Relaxed point defects in ZnGeN2 (Pna21)

Each is one defect in a periodic cell, named by the atoms that it adds and removes. Nearby atoms may have rearranged, and its site needn't be the most stable one. Unless it was free, the lattice is the bulk crystal's, which may come from another functional.

Te in place of one N atom (Ge16N31TeZn16, charge -1), loosely relaxed in r2SCAN:
64
Lattice="-5.4467 -6.4248 5.1877 5.4467 -6.4248 5.1877 -5.4467 6.4248 5.1877" pbc="T T T"
Zn -0.682 -1.112 2.72
N -0.338 -3.936 4.48
N -3.074 0.699 4.454
N -3.21 -2.342 4.609
N -0.529 -0.932 4.693
Zn -4.991 -5.668 4.762
Zn 0.493 -5.599 5.242
Zn -2.243 -4.024 5.199
Zn 3.198 -4.02 5.16
Ge -4.997 -2.412 5.177
Ge 0.455 -2.423 5.214
Ge -2.313 -0.818 5.212
Zn -4.975 0.786 5.182
Zn -2.303 2.413 5.216
Ge -5.047 4.033 5.226
N -2.264 -7.193 7.047
N 2.986 -7.21 7.03
N -4.987 -2.36 7
N 3.023 -4.119 7.11
N 0.372 -2.464 7.065
N -2.367 -0.715 7.063
N -5.089 3.879 7.083
Te -5.173 -5.434 7.172
N -2.087 -4.082 7.221
N -4.908 0.902 7.204
N -2.238 2.322 7.225
N 0.499 -5.548 7.257
Zn -0.487 -0.803 7.721
Zn 2.251 -8.884 7.803
Zn -3.189 -8.815 7.775
Zn -0.406 -7.241 7.799
Ge -2.89 -5.638 7.836
Ge 2.285 -5.64 7.763
Ge -0.342 -3.995 7.814
Zn -3.188 -2.458 7.774
Zn -5.888 -0.731 7.792
Ge -3.149 0.795 7.788
Ge -5.855 2.368 7.806
Ge -6.427 -3.192 8.084
N -0.385 -10.309 9.566
N -8.47 0.716 9.595
N -3.088 0.702 9.639
N -3 -5.706 9.688
N -0.33 -3.93 9.676
N -0.577 -0.955 9.737
N -3.239 -8.725 9.791
N -0.5 -7.321 9.796
N -5.817 -3.925 9.828
N -3.247 -2.343 9.798
N -8.736 -2.288 9.871
N -5.909 -0.834 9.861
Zn -4.961 -5.627 10.32
Ge -2.259 -7.246 10.385
Zn -2.236 -3.992 10.377
Ge -5.005 -2.388 10.427
Ge -7.705 -0.807 10.362
Ge -2.326 -0.825 10.357
N -2.358 -7.094 12.219
N -5.048 -2.479 12.277
N -4.925 -5.527 12.415
N -2.171 -4.085 12.396
Ge -3.126 -5.591 12.916
Ge -5.895 -3.987 12.904
Zn -3.24 -8.75 13.016

Te in place of one N atom (Ge16N31TeZn16, atomic moments summing to 0.7 μB), loosely relaxed in r2SCAN:
64
Lattice="-5.4467 -6.4248 5.1877 5.4467 -6.4248 5.1877 -5.4467 6.4248 5.1877" pbc="T T T"
Zn -0.72 -1.162 2.737
N -0.343 -3.932 4.475
N -3.074 0.71 4.46
N -3.228 -2.336 4.626
N -0.541 -0.927 4.694
Zn 0.48 -5.607 5.223
Zn -2.246 -4.019 5.196
Zn 3.184 -4.006 5.167
Ge -5.012 -2.407 5.173
Ge 0.449 -2.42 5.213
Ge -2.323 -0.811 5.221
Zn -4.977 0.793 5.188
Zn -2.318 2.418 5.228
Ge -5.037 4.03 5.21
N 2.98 -7.185 7.033
N -5.018 -2.368 7.019
N -2.257 -7.18 7.058
Te -5.136 -5.532 7.13
N 0.373 -2.459 7.062
N -2.379 -0.713 7.071
N -5.08 3.876 7.069
N 0.507 -5.533 7.239
N -2.095 -4.067 7.224
N 3.036 -4.063 7.155
N -4.905 0.895 7.209
N -2.236 2.326 7.227
Zn -0.491 -0.802 7.71
Zn 2.242 -8.88 7.808
Zn -3.187 -8.81 7.781
Zn -0.393 -7.232 7.802
Ge 2.28 -5.624 7.779
Ge -0.343 -3.984 7.808
Zn -3.183 -2.439 7.785
Zn -5.889 -0.732 7.795
Ge -3.148 0.803 7.798
Ge -5.85 2.365 7.8
Ge -2.852 -5.626 7.866
Ge -6.29 -3.392 8.007
N -0.396 -10.306 9.575
N -8.473 0.724 9.594
N -3.007 -5.698 9.713
N -0.328 -3.931 9.67
N -0.575 -0.958 9.73
N -3.085 0.715 9.654
N -3.244 -8.722 9.796
N -0.505 -7.314 9.803
N -5.837 -3.898 9.799
N -3.253 -2.336 9.804
N -5.934 -0.854 9.831
Zn 0.448 -12.09 9.891
N -8.713 -2.285 9.855
Zn -4.975 -5.623 10.318
Ge -2.263 -7.249 10.397
Zn -2.227 -3.978 10.388
Ge -5.008 -2.372 10.426
Ge -7.714 -0.792 10.373
Ge -2.321 -0.82 10.358
N -2.344 -7.123 12.243
N -5.054 -2.477 12.271
N -4.92 -5.518 12.405
N -2.171 -4.083 12.401
Ge -3.117 -5.596 12.916
Ge -5.898 -3.982 12.909
Zn -3.242 -8.75 13.016

Te in place of one N atom (Ge40N79TeZn40, charge +1), relaxed in r2SCAN:
160
Lattice="0 12.8495 0 5.4467 6.4248 -10.3754 -10.8933 6.4248 -5.1877" pbc="T T T"
N -2.212 12.078 -13.686
Te -5.04 13.548 -13.711
N -5.098 16.864 -13.694
N -2.346 18.541 -13.686
N -5.076 23.123 -13.706
N -2.088 15.211 -13.53
N -4.898 20.141 -13.549
N -2.195 21.593 -13.534
Zn -3.172 10.441 -12.964
Zn -0.332 12.02 -12.957
Ge -0.321 15.303 -12.962
Zn -3.183 16.852 -12.958
Zn -5.914 18.536 -12.966
Zn -0.445 18.479 -12.97
Ge -3.126 20.07 -12.969
Ge -5.857 21.615 -12.97
Ge -0.415 21.679 -12.97
Ge -2.78 13.638 -12.863
Ge -6.101 15.561 -12.861
Zn -6.222 11.603 -12.8
N -0.368 8.921 -11.103
N 2.364 13.57 -11.1
N -0.349 15.351 -11.095
N -3.09 19.99 -11.102
N 2.361 19.996 -11.111
N -5.804 21.765 -11.103
N -3.018 13.574 -11.03
N -5.863 15.41 -11.033
N -3.247 10.538 -10.937
N 2.195 10.537 -10.946
N -5.997 11.923 -10.87
N -0.512 11.959 -10.936
N 2.191 16.94 -10.947
N -3.252 16.955 -10.935
N -5.966 18.398 -10.946
N -0.522 18.384 -10.942
Zn -2.267 8.834 -10.38
Zn 3.168 8.846 -10.394
Ge 0.42 10.439 -10.378
Ge 3.143 12.047 -10.378
Zn -4.992 13.66 -10.424
Zn 0.467 13.654 -10.376
Zn 3.188 15.261 -10.384
Ge 0.421 16.873 -10.368
Ge -7.746 18.47 -10.392
Ge -2.299 18.473 -10.376
Ge 3.122 18.458 -10.404
Zn -4.985 20.079 -10.365
Zn 0.456 20.078 -10.383
Zn -7.707 21.701 -10.395
Ge -5.011 10.42 -10.339
Ge -7.778 12.048 -10.33
Ge -2.276 12.021 -10.33
Zn -7.766 15.273 -10.325
Zn -2.24 15.298 -10.344
Ge -5.018 16.908 -10.33
N 2.976 5.698 -8.533
N -5.068 10.354 -8.481
N 0.298 10.373 -8.518
N -7.814 12.138 -8.474
N -2.366 12.128 -8.478
N 3.079 12.147 -8.507
N -5.074 16.79 -8.476
N 0.335 16.773 -8.504
N -7.784 18.549 -8.531
N -2.366 18.559 -8.511
N 0.495 7.325 -8.355
N -2.217 8.743 -8.355
N -7.623 8.777 -8.373
N -4.935 13.748 -8.382
N 3.096 8.837 -8.348
N 0.514 13.746 -8.348
N -7.656 15.178 -8.32
N -2.211 15.173 -8.334
N 3.25 15.168 -8.348
N -4.926 20.169 -8.345
Ge -3.149 7.229 -7.779
Ge 2.259 7.249 -7.773
Ge -5.855 8.835 -7.766
Ge -0.446 8.837 -7.786
Zn -8.629 10.438 -7.77
Zn -3.175 10.429 -7.769
Zn 2.148 10.52 -7.782
Zn -5.902 12.056 -7.782
Zn -0.475 12.069 -7.771
Ge -8.595 13.661 -7.757
Ge -3.166 13.658 -7.79
Ge 2.288 13.666 -7.782
Ge -5.871 15.259 -7.779
Ge -0.438 15.25 -7.773
Zn 2.202 16.827 -7.786
Zn -8.625 16.879 -7.774
Zn -3.175 16.87 -7.772
Zn -5.892 18.481 -7.77
Zn -0.47 18.481 -7.795
Ge -8.527 20.093 -7.845
N -8.46 7.135 -5.98
N -3.085 7.142 -5.913
N 2.363 7.147 -5.908
N -5.804 8.92 -5.901
N -0.37 8.924 -5.92
N -8.532 13.56 -5.894
N -3.109 13.567 -5.926
N 2.357 13.574 -5.913
N -5.81 15.341 -5.913
N -0.366 15.345 -5.908
N 2.197 4.114 -5.764
N -0.523 5.545 -5.771
Zn -10.453 7.171 -5.787
N -3.24 10.526 -5.756
N 2.189 10.54 -5.764
N -5.974 11.952 -5.757
N -3.236 16.957 -5.756
N -5.943 18.377 -5.756
N -8.7 10.513 -5.736
N -0.527 11.967 -5.746
N -8.693 16.965 -5.738
Ge 0.418 4.032 -5.213
Ge -2.296 5.622 -5.19
Zn -4.977 7.223 -5.181
Zn 0.45 7.233 -5.193
Zn -7.704 8.827 -5.188
Zn -2.267 8.835 -5.19
Ge -10.486 10.448 -5.203
Ge -5.014 10.449 -5.191
Ge 0.415 10.444 -5.197
Ge -7.747 12.033 -5.178
Ge -2.314 12.051 -5.205
Zn -10.433 13.636 -5.196
Zn -5.002 13.643 -5.185
Zn 0.458 13.652 -5.192
Zn -7.709 15.261 -5.184
Zn -2.28 15.256 -5.216
Ge -10.479 16.844 -5.203
Ge -5.009 16.857 -5.189
Ge -7.711 18.464 -5.193
N 0.382 3.959 -3.351
N -5.04 3.902 -3.325
N -2.34 5.708 -3.322
N 0.386 10.339 -3.335
N -5.023 10.393 -3.323
N -2.362 12.149 -3.342
N -4.883 7.331 -3.155
N 0.533 7.317 -3.167
N -2.18 8.751 -3.165
N -4.923 13.74 -3.162
N -2.208 15.172 -3.197
N 0.543 13.757 -3.139
Ge -0.438 2.457 -2.665
Zn -0.475 12.012 -2.689
Zn -3.156 4.014 -2.598
Zn -0.446 5.636 -2.602
Ge -3.11 7.234 -2.592
Ge -0.408 8.827 -2.598
Zn -3.138 10.448 -2.598
Ge -3.146 13.664 -2.607
N -0.405 2.543 -0.801
N -0.357 8.895 -0.732
N -0.58 11.865 -0.67
N -0.53 5.536 -0.578

Te in place of one N atom (Ge16N31TeZn16, charge +1), loosely relaxed in HSE06:
64
Lattice="-5.4467 -6.4248 5.1877 5.4467 -6.4248 5.1877 -5.4467 6.4248 5.1877" pbc="T T T"
Zn -0.776 -1.226 2.774
N -0.346 -3.914 4.466
N -3.072 0.715 4.464
N -3.265 -2.322 4.658
N -0.566 -0.92 4.711
Zn 0.469 -5.604 5.21
Zn -2.252 -4.013 5.193
Zn 3.169 -3.987 5.187
Ge -5.041 -2.404 5.191
Ge 0.438 -2.411 5.209
Ge -2.345 -0.803 5.234
Zn -4.979 0.803 5.193
Zn -2.332 2.433 5.224
Ge -5.04 4.034 5.202
N 2.979 -7.144 7.036
N -2.224 -7.164 7.068
Te -5.032 -5.713 7.053
N 0.376 -2.463 7.053
N -5.111 -2.418 7.062
N -2.408 -0.703 7.074
N -5.085 3.868 7.058
N 0.54 -5.5 7.236
N -2.095 -4.061 7.238
N 3.117 -4.003 7.244
N -4.899 0.894 7.222
N -2.225 2.326 7.226
Zn -0.51 -0.811 7.693
Zn 2.217 -8.871 7.811
Zn -3.185 -8.802 7.784
Zn -0.354 -7.227 7.806
Ge 2.295 -5.593 7.799
Ge -0.34 -3.97 7.806
Zn -3.197 -2.423 7.792
Zn -5.896 -0.728 7.797
Ge -3.147 0.819 7.808
Ge -5.844 2.362 7.797
Ge -2.794 -5.622 7.895
Ge -6.086 -3.722 7.899
N -0.404 -10.294 9.585
N -8.47 0.726 9.585
N -3.011 -5.692 9.723
N -5.863 -3.852 9.719
N -0.322 -3.92 9.66
N -0.593 -0.967 9.727
N -3.079 0.729 9.664
Zn 0.434 -12.089 9.785
N -3.256 -8.707 9.81
N -0.515 -7.316 9.825
N -3.268 -2.316 9.813
N -5.961 -0.866 9.814
N -8.712 -2.262 9.859
Zn -4.992 -5.609 10.326
Ge -2.273 -7.246 10.408
Zn -2.224 -3.957 10.393
Ge -5.019 -2.354 10.403
Ge -7.722 -0.775 10.384
Ge -2.329 -0.808 10.361
N -2.343 -7.125 12.25
N -5.068 -2.491 12.239
N -4.915 -5.502 12.417
N -2.166 -4.077 12.41
Ge -3.102 -5.589 12.914
Ge -5.903 -3.972 12.917
Zn -3.252 -8.731 13.02

Te in place of one N atom (Ge16N31TeZn16, atomic moments summing to 0.7 μB), relaxed in HSE06:
64
Lattice="-5.4467 -6.4248 5.1877 5.4467 -6.4248 5.1877 -5.4467 6.4248 5.1877" pbc="T T T"
Zn -0.714 -1.16 2.739
N -0.338 -3.925 4.468
N -3.068 0.702 4.456
N -3.239 -2.331 4.632
N -0.551 -0.933 4.703
Zn 0.48 -5.608 5.222
Zn -2.246 -4.02 5.194
Zn 3.184 -4.007 5.165
Ge -5.017 -2.407 5.175
Ge 0.444 -2.419 5.212
Ge -2.329 -0.814 5.221
Zn -4.976 0.791 5.187
Zn -2.315 2.42 5.23
Ge -5.04 4.034 5.209
N 2.982 -7.178 7.031
N -5.028 -2.379 7.016
N -2.26 -7.17 7.054
Te -5.137 -5.505 7.143
N 0.37 -2.468 7.055
N -2.388 -0.706 7.065
N -5.088 3.87 7.061
N 0.521 -5.528 7.248
N -2.085 -4.076 7.231
N 3.054 -4.073 7.165
N -4.898 0.902 7.217
N -2.228 2.321 7.235
Zn -0.496 -0.806 7.707
Zn 2.24 -8.881 7.804
Zn -3.191 -8.807 7.78
Zn -0.391 -7.235 7.8
Ge 2.289 -5.625 7.782
Ge -0.337 -3.986 7.807
Zn -3.187 -2.442 7.785
Zn -5.892 -0.731 7.794
Ge -3.145 0.805 7.799
Ge -5.846 2.366 7.8
Ge -2.854 -5.625 7.862
Ge -6.286 -3.393 8.009
N -0.391 -10.299 9.57
N -8.468 0.714 9.586
N -3.08 0.706 9.649
N -3 -5.705 9.701
N -0.319 -3.923 9.663
N -0.584 -0.963 9.737
N -3.252 -8.715 9.804
N -0.512 -7.322 9.81
N -5.832 -3.89 9.791
N -3.26 -2.327 9.813
N -5.943 -0.861 9.84
Zn 0.448 -12.092 9.882
N -8.72 -2.278 9.863
Zn -4.975 -5.623 10.317
Ge -2.268 -7.249 10.395
Zn -2.226 -3.978 10.383
Ge -5.013 -2.37 10.425
Ge -7.72 -0.793 10.375
Ge -2.324 -0.819 10.362
N -2.35 -7.114 12.232
N -5.06 -2.488 12.263
N -4.912 -5.513 12.414
N -2.162 -4.09 12.405
Ge -3.111 -5.595 12.915
Ge -5.894 -3.986 12.911
Zn -3.24 -8.749 13.014

Te in place of one N atom (Ge16N31TeZn16, charge -1), loosely relaxed in HSE06:
64
Lattice="-5.4467 -6.4248 5.1877 5.4467 -6.4248 5.1877 -5.4467 6.4248 5.1877" pbc="T T T"
Zn -0.681 -1.115 2.721
N -0.332 -3.929 4.474
N -3.065 0.692 4.452
N -3.222 -2.336 4.615
N -0.54 -0.94 4.701
Zn 0.494 -5.601 5.242
Zn -2.243 -4.025 5.197
Zn 3.199 -4.02 5.163
Ge -5.003 -2.412 5.179
Ge 0.453 -2.422 5.213
Ge -2.319 -0.821 5.215
Zn -4.973 0.782 5.182
Zn -2.3 2.415 5.219
Ge -5.051 4.036 5.225
N -2.266 -7.18 7.044
N 2.985 -7.204 7.029
N -4.995 -2.377 6.996
N 3.046 -4.132 7.121
N 0.373 -2.473 7.058
N -2.376 -0.709 7.059
N -5.097 3.869 7.074
Te -5.178 -5.4 7.189
N -2.076 -4.088 7.228
N -4.901 0.906 7.213
N -2.233 2.316 7.235
N 0.513 -5.543 7.266
Zn -0.491 -0.807 7.715
Zn 2.246 -8.885 7.8
Zn -3.194 -8.811 7.773
Zn -0.403 -7.243 7.795
Ge -2.889 -5.633 7.83
Ge 2.295 -5.641 7.767
Ge -0.333 -3.996 7.813
Zn -3.194 -2.459 7.777
Zn -5.896 -0.735 7.791
Ge -3.146 0.796 7.791
Ge -5.851 2.365 7.806
Ge -6.423 -3.192 8.086
N -0.38 -10.303 9.56
N -8.463 0.707 9.585
N -3.08 0.694 9.636
N -2.992 -5.707 9.675
N -0.32 -3.924 9.67
N -0.586 -0.961 9.741
N -3.247 -8.718 9.797
N -0.508 -7.329 9.8
N -5.813 -3.919 9.815
N -3.257 -2.335 9.81
Zn 0.456 -12.094 9.936
N -8.743 -2.281 9.884
N -5.918 -0.841 9.872
Zn -4.96 -5.628 10.314
Ge -2.265 -7.243 10.379
Zn -2.232 -3.989 10.375
Ge -5.014 -2.389 10.426
Ge -7.709 -0.808 10.364
Ge -2.327 -0.826 10.361
N -2.366 -7.078 12.203
N -5.056 -2.492 12.269
N -4.917 -5.521 12.42
N -2.163 -4.088 12.403
Ge -3.121 -5.587 12.913
Ge -5.894 -3.992 12.905
Zn -3.231 -8.746 13.017
